Relaxed structures from a DFT study of an O vacancy near the interface of orthorhombic Hf0.5Zr0.5O2(100) on amorphous SiO2

They can include metastable forms and reference structures, such as a clean host or a free molecule. Learned potentials proposed many of the starting structures, and made any amorphous part.

A reaction's end (H2Hf25O173Si37Zr25, charge +2), relaxed in r2SCAN:
262
Lattice="11.3069 0 0 0.0483 11.343 0 0 0 25.8547" pbc="T T T"
O 9.673 7.997 -0.002
O 11.178 10.284 0.025
O 6.721 1.072 0.155
O 2.863 6.012 0.164
O 4.934 7.654 0.217
O 9.295 1.885 0.286
O 0.322 6.775 0.321
O 7.251 8.837 0.253
O 4.857 4.104 0.411
O 2.438 10.919 0.37
Zr 2.427 1.843 0.932
Zr 9.106 4.121 0.929
Hf 1.08 4.964 0.904
Hf 3.543 9.285 1.022
Zr 11.286 8.613 1.169
Zr 4.639 5.841 1.274
Zr 6.824 10.695 1.256
Hf 10.464 0.612 1.421
Hf 5.912 2.774 1.354
Hf 8.225 7.401 1.391
O 8.792 10.733 1.741
O 4.251 1.59 1.782
O 10.912 3.692 1.821
O 6.588 6.193 1.855
O 1.852 8.45 1.881
O 7.69 3.326 2.43
O 2.031 3.419 2.44
O 5.327 10.097 2.416
O 0.934 1.095 2.46
O 8.895 5.612 2.584
O 9.911 7.932 2.553
O 6.492 1.029 2.741
O 3.23 5.596 2.674
O 4.16 7.932 2.655
O 11.04 10.237 2.682
O 0.708 6.128 2.945
O 5.292 4.013 3.022
O 7.482 8.662 2.981
O 3.012 10.733 3.049
O 9.787 1.618 3.112
Zr 4.6 0.515 3.607
Zr 0.267 2.856 3.596
Zr 7.054 5.118 3.635
Zr 2.417 7.332 3.596
Zr 9.262 9.705 3.7
Hf 7.951 1.822 4.003
Hf 3.428 4.081 4.008
Hf 10.307 6.308 3.995
Hf 5.641 8.598 3.953
Hf 1.256 10.89 3.972
O 3.491 1.986 4.475
O 10.334 4.244 4.521
O 5.816 6.536 4.478
O 1.246 8.797 4.511
O 8.082 11.106 4.532
O 0.511 1.288 5.039
O 7.299 3.562 5.067
O 2.752 5.82 5.13
O 9.571 8.098 5.055
O 5.061 10.347 5.056
O 1.675 3.561 5.24
O 8.464 5.837 5.223
O 6.166 1.31 5.332
O 3.94 8.092 5.28
O 10.704 10.39 5.267
O 4.679 4.258 5.731
O 0.174 6.523 5.731
O 6.955 8.82 5.694
O 2.462 11.078 5.746
O 9.167 2.021 5.767
Zr 2.315 1.804 6.275
Zr 9.119 4.089 6.273
Zr 4.574 6.349 6.267
Zr 0.077 8.635 6.25
Zr 6.845 10.903 6.268
Hf 10.378 0.639 6.585
Hf 1.366 5.139 6.641
Hf 8.125 7.432 6.567
Hf 3.652 9.682 6.62
Hf 5.863 2.889 6.651
O 6.435 6.238 7.121
O 4.138 1.754 7.227
O 10.951 3.98 7.192
O 1.922 8.574 7.164
O 8.677 10.852 7.171
O 0.825 1.137 7.614
O 7.626 3.451 7.728
O 3.144 5.662 7.703
O 9.877 7.969 7.651
O 5.413 10.248 7.718
O 11.038 10.215 7.82
O 8.808 5.69 7.852
O 4.276 7.994 7.904
O 6.53 1.169 7.97
O 2 3.396 7.952
O 9.773 1.765 8.441
O 5.25 3.977 8.45
O 0.754 6.283 8.354
O 7.502 8.564 8.355
O 3.073 10.833 8.403
Zr 9.19 9.759 8.844
Zr 0.184 2.894 8.942
Zr 6.961 5.24 8.884
Zr 2.496 7.423 8.88
Zr 4.753 0.652 8.967
Hf 1.216 10.842 9.11
Hf 10.217 6.457 9.171
Hf 7.93 1.939 9.315
Hf 3.426 4.051 9.335
Hf 5.692 8.745 9.304
O 5.697 6.653 9.704
O 1.216 8.78 9.702
O 10.427 4.437 9.915
O 3.548 1.97 10.035
O 8.238 11.274 9.956
O 0.639 1.212 10.132
O 2.733 5.806 10.268
O 9.637 8.191 10.259
O 10.677 10.428 10.333
O 7.303 3.723 10.405
O 8.433 6.001 10.393
O 5.061 10.476 10.386
O 6.201 1.467 10.614
O 1.608 3.515 10.626
O 3.85 8.225 10.623
O 7.012 8.966 10.969
O 9.158 2.22 11.123
O 4.652 4.335 11.105
O 0.1 6.664 11.06
O 2.18 10.795 11.134
Zr 4.543 6.412 11.413
Zr 0.064 8.788 11.393
Zr 2.183 1.529 11.515
Zr 9.021 4.294 11.5
Hf 10.03 0.473 11.664
Zr 6.819 10.986 11.676
Hf 1.096 5.179 11.778
Hf 8.241 7.566 11.849
Hf 5.952 3.034 12.063
O 6.442 6.354 12.164
H 1.91 8.362 12.21
Hf 3.564 9.707 12.231
O 10.839 3.927 12.515
H 2.342 7.307 12.475
O 8.535 11.122 12.604
O 0.287 1.461 12.657
O 2.697 6.323 12.729
O 3.527 0.723 12.896
O 9.902 8.207 12.864
O 11.022 10.322 12.91
O 8.818 5.803 12.996
O 6.141 1.262 13.118
O 1.915 3.241 13.234
O 7.483 3.799 13.216
O 4.666 7.701 13.191
O 5.318 10.343 13.182
Si 0.287 2.857 13.452
O 4.514 3.26 13.489
Si 6.149 7.205 13.601
O 7.337 8.251 13.563
Si 4.883 0.487 13.804
O 0.727 5.657 13.835
Si 10.343 9.297 14.008
O 2.717 9.695 14.032
Si 7.862 5.131 14.161
Si 3.189 3.448 14.335
Si 2.144 6.111 14.39
O 6.518 5.974 14.625
O 0.336 8.68 14.729
O 11.07 2.708 14.913
O 3.068 4.928 14.943
O 9.242 9.627 15.131
Si 1.881 8.914 15.158
O 2.441 7.389 15.28
O 4.768 0.705 15.407
O 2.848 2.365 15.475
O 8.754 4.96 15.483
O 0.36 0.302 15.973
Si 11.055 1.768 16.235
Si 4.1 1.856 16.384
O 9.548 7.352 16.406
O 5.032 3.192 16.515
O 9.498 1.577 16.606
Si 9.246 8.939 16.63
O 1.831 9.599 16.622
Si 9.44 5.769 16.729
O 10.835 5.014 17.068
Si 0.586 10.504 17.14
O 7.478 3.094 17.277
O 0.54 2.617 17.355
O 7.829 9.145 17.426
O 10.515 9.653 17.368
Si 6.029 3.614 17.734
O 3.666 1.409 17.873
Si 8.666 2.186 17.853
Si 11.076 3.809 18.149
O 6.097 5.188 18.13
O 8.636 5.59 18.097
O 0.937 11.297 18.499
O 8.019 0.97 18.679
O 9.704 3.113 18.697
Si 7.095 8.922 18.898
O 5.549 2.772 19.023
Si 7.341 5.823 19.004
O 5.477 9.061 19.165
Si 4.254 1.862 19.346
O 7.335 7.392 19.31
O 0.661 4.318 19.361
O 1.266 6.902 19.685
O 7.804 9.973 19.899
Si 8.449 0.084 19.96
Si 0.323 10.948 19.962
O 10.08 11.291 19.974
O 4.728 0.547 20.125
O 0.526 9.369 20.099
O 3.287 2.669 20.381
O 7.472 5.051 20.408
Si 1.158 5.44 20.38
O 3.079 8.74 20.375
Si 1.548 8.237 20.57
Si 4.687 8.794 20.585
O 2.629 5.11 20.929
O 0.973 0.443 21.132
O 5.082 4.364 21.187
O 8.027 0.884 21.273
O 5.177 7.439 21.333
Si 3.571 3.915 21.419
Si 4.697 0.161 21.704
Si 6.584 4.612 21.684
O 0.173 5.526 21.667
O 5.063 9.932 21.68
O 1.109 7.93 22.106
O 7.219 3.252 22.258
O 3.266 0.427 22.35
Si 7.251 1.657 22.422
Si 1.694 0.654 22.546
O 5.763 1.04 22.54
O 6.496 5.768 22.822
Si 0.454 6.623 22.829
Si 5.458 7.015 22.874
O 3.387 3.673 23.02
O 1.398 2.132 23.142
O 4.083 6.673 23.648
O 10.399 6.792 23.679
O 6.165 8.214 23.735
O 1.236 10.923 23.665
O 8.096 1.398 23.786
O 1.598 6.187 23.874
Si 2.515 2.85 24.11
Si 2.818 6.933 24.652
O 3.312 1.734 24.957
O 2.642 8.465 25.157
Si 5.876 8.675 25.235
Si 1.135 11.108 25.248
Si 7.92 1.906 25.277
Si 10.178 6.451 25.258
O 1.872 3.585 25.469
O 10.672 4.794 25.502
O 7.427 3.409 25.643
O 5.202 10.101 25.627
O 0.591 1.233 25.782
O 8.633 5.905 25.815

A reaction's end (H2Hf25O173Si37Zr25, charge +2), relaxed in r2SCAN:
262
Lattice="11.3069 0 0 0.0483 11.343 0 0 0 25.8547" pbc="T T T"
O 11.183 10.28 0.032
O 6.73 1.067 0.156
O 2.868 6.008 0.153
O 4.943 7.65 0.2
O 7.259 8.836 0.241
O 9.303 1.882 0.287
O 0.331 6.775 0.312
O 4.866 4.1 0.4
O 2.446 10.914 0.363
Zr 2.431 1.84 0.929
Zr 9.116 4.117 0.923
Hf 1.088 4.966 0.909
Hf 3.549 9.272 0.997
Zr 11.289 8.607 1.171
Hf 5.919 2.772 1.348
Zr 4.647 5.839 1.26
Zr 6.831 10.689 1.253
Hf 10.47 0.609 1.423
Hf 8.23 7.399 1.381
O 8.798 10.733 1.742
O 4.257 1.593 1.78
O 10.918 3.688 1.821
O 6.597 6.189 1.844
O 1.859 8.453 1.875
O 7.697 3.323 2.427
O 2.036 3.413 2.44
O 5.327 10.101 2.407
O 0.938 1.091 2.461
O 8.903 5.607 2.576
O 4.173 7.927 2.631
O 9.91 7.929 2.55
O 6.499 1.025 2.744
O 3.231 5.593 2.653
O 11.043 10.233 2.689
O 0.712 6.13 2.934
O 5.301 4.017 3.008
O 7.486 8.672 2.966
O 9.792 1.615 3.114
O 3.016 10.739 3.059
Zr 4.604 0.515 3.603
Zr 0.267 2.852 3.595
Zr 7.07 5.11 3.622
Zr 2.43 7.335 3.585
Zr 9.267 9.702 3.702
Hf 5.645 8.609 3.936
Hf 7.956 1.818 4.006
Hf 3.435 4.079 3.991
Hf 10.313 6.305 3.989
Hf 1.259 10.89 3.975
O 3.503 1.986 4.476
O 10.344 4.245 4.521
O 5.827 6.54 4.453
O 1.252 8.796 4.51
O 8.096 11.104 4.54
O 0.515 1.288 5.044
O 7.311 3.561 5.063
O 2.761 5.813 5.105
O 9.581 8.097 5.056
O 5.072 10.349 5.051
O 1.684 3.555 5.233
O 8.471 5.84 5.215
O 3.936 8.096 5.24
O 6.185 1.304 5.345
O 10.712 10.389 5.283
O 4.701 4.254 5.707
O 0.184 6.524 5.717
O 6.962 8.815 5.685
O 2.467 11.082 5.745
O 9.177 2.023 5.77
Zr 4.616 6.346 6.211
Zr 0.084 8.631 6.249
Zr 2.331 1.806 6.273
Zr 9.113 4.098 6.28
Zr 6.862 10.897 6.278
Hf 10.378 0.647 6.593
Hf 1.361 5.125 6.612
Hf 8.138 7.432 6.572
Hf 3.664 9.685 6.602
Hf 5.874 2.89 6.654
O 6.452 6.226 7.102
O 4.148 1.761 7.227
O 10.953 3.993 7.183
O 1.938 8.555 7.161
O 8.698 10.849 7.187
O 0.833 1.148 7.618
O 7.634 3.453 7.73
O 3.166 5.64 7.652
O 9.895 7.972 7.658
O 5.41 10.249 7.704
O 4.328 7.972 7.824
O 8.804 5.702 7.858
O 11.071 10.205 7.851
O 6.55 1.161 7.989
O 1.997 3.406 7.955
O 0.765 6.305 8.328
O 7.52 8.581 8.342
O 9.787 1.779 8.445
O 5.256 3.971 8.436
O 3.074 10.834 8.393
Zr 2.586 7.321 8.752
Zr 6.943 5.254 8.904
Zr 9.213 9.756 8.866
Zr 4.766 0.649 8.975
Zr 0.182 2.932 8.957
Hf 1.218 10.943 9.102
Hf 10.225 6.445 9.184
Hf 7.943 1.966 9.335
Hf 5.705 8.746 9.295
Hf 3.446 4.016 9.356
O 5.678 6.667 9.679
O 1.387 8.817 9.758
O 10.383 4.434 9.89
O 3.553 1.968 10.043
O 8.333 11.307 10.001
O 0.634 1.256 10.139
O 2.74 5.809 10.227
O 9.659 8.188 10.267
H 2.189 8.93 10.326
O 7.315 3.738 10.411
O 8.425 6.018 10.409
O 10.754 10.387 10.363
O 5.111 10.483 10.357
O 3.809 8.26 10.546
O 6.217 1.477 10.623
O 1.627 3.534 10.655
O 7.046 8.998 10.93
O 0.125 6.676 11.04
O 4.68 4.346 11.06
O 2.228 10.841 11.116
O 9.166 2.245 11.154
Zr 4.445 6.446 11.432
Zr 2.182 1.558 11.548
Zr 9.029 4.316 11.527
Zr 11.343 8.76 11.504
Hf 9.998 0.462 11.648
Zr 6.808 11.006 11.69
Hf 1.207 5.249 11.833
Hf 8.213 7.585 11.846
Hf 5.917 3.071 12.081
O 6.37 6.438 12.147
H 1.897 8.448 12.188
Hf 3.531 9.723 12.352
O 10.856 3.995 12.538
O 0.258 1.476 12.625
O 8.52 11.138 12.628
O 2.955 5.904 12.794
O 3.525 0.733 12.929
O 9.867 8.222 12.899
O 8.761 5.845 13.01
O 10.993 10.329 12.952
O 6.133 1.3 13.126
O 4.605 7.831 13.143
O 7.421 3.859 13.227
O 5.331 10.376 13.208
O 1.88 3.229 13.28
Si 0.253 2.863 13.44
O 4.468 3.304 13.511
O 7.293 8.322 13.537
Si 6.086 7.298 13.571
Si 4.894 0.519 13.83
O 0.782 5.862 13.763
Si 10.325 9.306 14.059
O 2.672 9.79 14.106
Si 7.78 5.196 14.166
Si 2.261 6.105 14.322
Si 3.147 3.457 14.392
O 6.439 6.064 14.602
O 0.323 8.666 14.749
O 11.009 2.668 14.889
O 2.909 4.863 15.128
O 2.546 7.417 15.19
Si 1.872 8.892 15.178
O 9.219 9.631 15.169
O 4.808 0.704 15.435
O 2.849 2.302 15.48
O 8.652 5.005 15.497
O 0.346 0.268 15.978
Si 11.031 1.737 16.22
Si 4.103 1.841 16.402
O 9.526 7.354 16.427
O 5.014 3.192 16.536
O 9.478 1.537 16.608
Si 9.401 5.77 16.735
Si 9.224 8.937 16.665
O 1.8 9.539 16.662
O 10.788 4.985 17.026
Si 0.572 10.482 17.158
O 0.519 2.603 17.325
O 7.467 3.079 17.277
O 10.492 9.648 17.402
O 7.805 9.141 17.452
Si 6.023 3.607 17.746
O 3.678 1.386 17.892
Si 8.651 2.162 17.851
Si 11.055 3.795 18.117
O 6.097 5.18 18.142
O 8.636 5.59 18.126
O 0.927 11.291 18.507
O 8 0.952 18.682
O 9.693 3.091 18.686
Si 7.078 8.915 18.923
O 5.553 2.765 19.039
Si 7.334 5.816 19.024
O 5.461 9.061 19.178
O 0.639 4.322 19.325
O 7.316 7.384 19.334
Si 4.262 1.849 19.36
O 1.244 6.9 19.676
O 7.792 9.964 19.924
Si 8.434 0.076 19.968
Si 0.31 10.946 19.968
O 10.067 11.289 19.983
O 4.743 0.541 20.147
O 0.511 9.367 20.11
O 3.286 2.654 20.388
O 7.467 5.037 20.424
Si 1.14 5.431 20.357
O 3.062 8.728 20.372
Si 1.532 8.229 20.566
Si 4.667 8.784 20.591
O 2.611 5.095 20.904
O 0.961 0.444 21.137
O 5.067 4.37 21.188
O 8.014 0.887 21.274
O 5.167 7.427 21.329
Si 3.557 3.912 21.413
Si 4.691 0.148 21.723
Si 6.57 4.601 21.693
O 0.164 5.511 21.653
O 5.034 9.915 21.697
O 1.102 7.915 22.103
O 7.188 3.239 22.276
O 3.257 0.43 22.355
Si 7.241 1.644 22.434
Si 1.685 0.653 22.548
O 5.762 1.009 22.571
O 6.49 5.76 22.828
Si 0.449 6.604 22.817
Si 5.456 7.009 22.869
O 3.372 3.677 23.016
O 1.389 2.129 23.15
O 4.08 6.67 23.64
O 10.398 6.777 23.672
O 6.17 8.21 23.722
O 1.23 10.918 23.666
O 8.105 1.39 23.787
O 1.596 6.17 23.864
Si 2.51 2.849 24.11
Si 2.813 6.923 24.638
O 3.314 1.735 24.954
O 2.642 8.456 25.144
Si 5.886 8.674 25.221
Si 1.138 11.103 25.248
Si 7.929 1.901 25.277
Si 10.186 6.447 25.253
O 1.874 3.581 25.474
O 10.681 4.792 25.504
O 7.435 3.404 25.641
O 5.21 10.098 25.617
O 0.596 1.228 25.784
O 8.64 5.901 25.809
O 9.68 7.994 25.848

A reaction's end (H2Hf25O173Si37Zr25, charge +2), relaxed in r2SCAN:
262
Lattice="11.3069 0 0 0.0483 11.343 0 0 0 25.8547" pbc="T T T"
O 11.176 10.283 0.018
O 6.717 1.073 0.149
O 2.86 6.009 0.162
O 4.929 7.652 0.215
O 9.29 1.891 0.295
O 0.317 6.776 0.317
O 7.246 8.838 0.25
O 4.85 4.103 0.408
O 2.434 10.917 0.366
Zr 2.421 1.844 0.927
Zr 9.101 4.125 0.928
Hf 1.075 4.963 0.896
Hf 3.537 9.28 1.014
Zr 11.278 8.614 1.165
Zr 4.633 5.839 1.274
Zr 6.816 10.696 1.252
Hf 10.461 0.611 1.418
Hf 5.908 2.775 1.351
Hf 8.219 7.402 1.386
O 8.786 10.733 1.737
O 4.244 1.592 1.78
O 10.906 3.698 1.821
O 6.583 6.192 1.851
O 1.844 8.453 1.878
O 7.684 3.329 2.429
O 2.024 3.421 2.433
O 5.321 10.102 2.415
O 0.927 1.097 2.459
O 9.902 7.935 2.549
O 8.888 5.614 2.581
O 6.486 1.034 2.735
O 3.223 5.6 2.673
O 4.152 7.936 2.654
O 11.034 10.238 2.68
O 0.7 6.134 2.943
O 5.284 4.015 3.017
O 7.473 8.662 2.978
O 9.782 1.618 3.111
O 3.003 10.738 3.054
Zr 4.593 0.52 3.604
Zr 0.258 2.86 3.593
Zr 7.046 5.12 3.632
Zr 2.407 7.335 3.594
Zr 9.253 9.708 3.697
Hf 7.945 1.823 3.999
Hf 3.417 4.084 4.004
Hf 10.299 6.309 3.992
Hf 5.632 8.602 3.953
Hf 1.248 10.892 3.973
O 3.48 1.988 4.475
O 10.325 4.245 4.519
O 5.807 6.54 4.474
O 1.238 8.801 4.516
O 8.066 11.106 4.524
O 0.503 1.292 5.045
O 7.291 3.563 5.065
O 2.739 5.823 5.126
O 9.558 8.1 5.051
O 5.048 10.351 5.058
O 1.666 3.564 5.236
O 8.454 5.838 5.22
O 6.152 1.313 5.323
O 3.93 8.095 5.285
O 10.691 10.394 5.266
O 4.668 4.262 5.724
O 0.162 6.527 5.728
O 6.942 8.825 5.693
O 9.158 2.02 5.767
O 2.45 11.082 5.75
Zr 0.059 8.639 6.249
Zr 2.307 1.809 6.276
Zr 9.106 4.089 6.274
Zr 4.562 6.35 6.264
Zr 6.827 10.91 6.261
Hf 10.379 0.645 6.587
Hf 5.857 2.895 6.646
Hf 1.354 5.141 6.636
Hf 8.108 7.428 6.562
Hf 3.642 9.688 6.624
O 6.416 6.245 7.121
O 4.13 1.754 7.226
O 10.939 3.982 7.189
O 1.902 8.587 7.177
O 8.67 10.854 7.151
O 0.824 1.14 7.629
O 9.857 7.971 7.648
O 7.616 3.454 7.727
O 3.129 5.673 7.698
O 5.404 10.256 7.725
O 8.776 5.694 7.85
O 11.037 10.215 7.822
O 1.988 3.404 7.948
O 4.257 8.007 7.913
O 6.522 1.179 7.958
O 0.735 6.294 8.344
O 9.767 1.753 8.442
O 5.237 3.983 8.431
O 7.481 8.571 8.351
O 3.066 10.835 8.405
Zr 9.165 9.774 8.813
Zr 0.177 2.896 8.948
Zr 6.925 5.251 8.903
Zr 2.477 7.432 8.87
Zr 4.748 0.663 8.963
Hf 1.217 10.851 9.127
Hf 10.195 6.423 9.162
Hf 7.921 1.956 9.309
Hf 3.419 4.061 9.335
Hf 5.689 8.736 9.309
O 5.677 6.671 9.708
O 1.221 8.79 9.76
O 10.359 4.404 9.87
O 8.184 11.271 9.919
O 3.532 1.976 10.021
O 0.617 1.213 10.162
O 9.576 8.183 10.241
O 2.716 5.83 10.255
O 10.634 10.434 10.308
O 7.305 3.725 10.408
O 8.412 5.996 10.407
O 5.048 10.485 10.415
O 6.181 1.485 10.602
O 1.606 3.525 10.636
O 3.793 8.246 10.659
O 0.077 6.638 11.034
O 6.988 8.979 10.982
O 9.152 2.209 11.134
O 4.66 4.332 11.055
O 2.232 10.836 11.119
Zr 11.229 8.752 11.331
Zr 2.196 1.547 11.526
Zr 9.028 4.294 11.512
Zr 4.462 6.418 11.464
Hf 10.074 0.492 11.667
Zr 6.862 11.024 11.656
Hf 1.185 5.218 11.824
Hf 8.181 7.551 11.86
H 1.84 7.925 12.038
Hf 5.93 3.069 12.061
O 6.386 6.356 12.18
Hf 3.706 9.785 12.173
O 10.861 3.951 12.521
O 8.572 11.118 12.586
O 0.294 1.453 12.686
H 1.737 8.364 12.651
O 2.92 5.911 12.79
O 3.589 0.73 12.886
O 9.853 8.186 12.865
O 11.038 10.266 12.875
O 8.786 5.806 13.003
O 6.19 1.3 13.11
O 7.459 3.812 13.22
O 4.642 7.766 13.182
O 5.385 10.375 13.202
O 1.906 3.228 13.267
Si 0.28 2.865 13.461
O 4.498 3.296 13.511
Si 6.105 7.217 13.615
O 7.309 8.245 13.581
Si 4.945 0.527 13.81
O 0.771 5.801 13.781
O 2.632 9.636 13.852
Si 10.353 9.262 13.998
Si 7.825 5.141 14.168
Si 2.25 6.067 14.333
Si 3.173 3.44 14.383
O 6.476 5.981 14.635
O 0.345 8.623 14.702
O 11.038 2.71 14.916
O 2.934 4.841 15.129
Si 1.903 8.875 15.081
O 9.27 9.62 15.129
O 2.548 7.391 15.179
O 4.839 0.703 15.415
O 2.869 2.279 15.462
O 8.721 4.966 15.485
O 0.364 0.299 15.954
Si 11.045 1.757 16.232
Si 4.127 1.833 16.388
O 9.555 7.341 16.4
O 5.027 3.192 16.521
O 1.885 9.609 16.522
O 9.493 1.548 16.616
Si 9.281 8.931 16.629
Si 9.437 5.761 16.724
O 10.827 4.992 17.048
Si 0.638 10.487 17.097
O 7.477 3.087 17.268
O 10.579 9.62 17.341
O 0.534 2.598 17.354
O 7.875 9.154 17.441
Si 6.031 3.617 17.733
O 3.7 1.379 17.877
Si 8.659 2.178 17.854
Si 11.073 3.798 18.139
O 6.108 5.191 18.128
O 8.647 5.587 18.101
O 1.014 11.246 18.47
O 8.001 0.979 18.697
O 9.7 3.107 18.692
Si 7.128 8.926 18.908
O 5.559 2.777 19.025
Si 7.351 5.823 19.005
O 5.507 9.066 19.173
Si 4.275 1.851 19.348
O 7.355 7.391 19.313
O 0.655 4.313 19.351
O 1.27 6.894 19.678
O 7.843 9.972 19.912
Si 0.358 10.937 19.927
O 10.119 11.313 19.889
Si 8.484 0.086 19.955
O 4.758 0.543 20.131
O 0.528 9.357 20.101
O 3.297 2.654 20.377
O 7.475 5.05 20.409
Si 1.158 5.431 20.371
O 3.09 8.726 20.357
Si 1.558 8.227 20.563
Si 4.698 8.784 20.58
O 2.628 5.095 20.917
O 0.997 0.426 21.111
O 5.083 4.356 21.187
O 8.099 0.868 21.293
O 5.185 7.428 21.329
Si 3.572 3.904 21.413
Si 4.715 0.151 21.708
Si 6.587 4.601 21.681
O 0.175 5.521 21.66
O 5.058 9.918 21.685
O 1.125 7.919 22.101
O 7.226 3.236 22.239
O 3.285 0.435 22.351
Si 7.284 1.642 22.418
Si 1.707 0.647 22.532
O 5.804 1.008 22.537
O 6.497 5.753 22.823
Si 0.458 6.617 22.823
Si 5.461 7.003 22.871
O 3.386 3.667 23.014
O 1.4 2.124 23.128
O 4.083 6.667 23.644
O 10.403 6.792 23.672
O 6.166 8.203 23.734
O 1.244 10.921 23.656
O 8.117 1.404 23.792
O 1.598 6.178 23.872
Si 2.51 2.845 24.102
Si 2.818 6.927 24.646
O 3.307 1.732 24.954
O 2.641 8.46 25.15
Si 5.873 8.671 25.232
Si 1.133 11.107 25.239
Si 7.92 1.909 25.28
Si 10.175 6.452 25.252
O 1.864 3.582 25.459
O 10.667 4.794 25.498
O 7.422 3.411 25.644
O 5.198 10.098 25.622
O 0.587 1.231 25.777
O 8.629 5.907 25.81
O 9.668 7.998 25.847
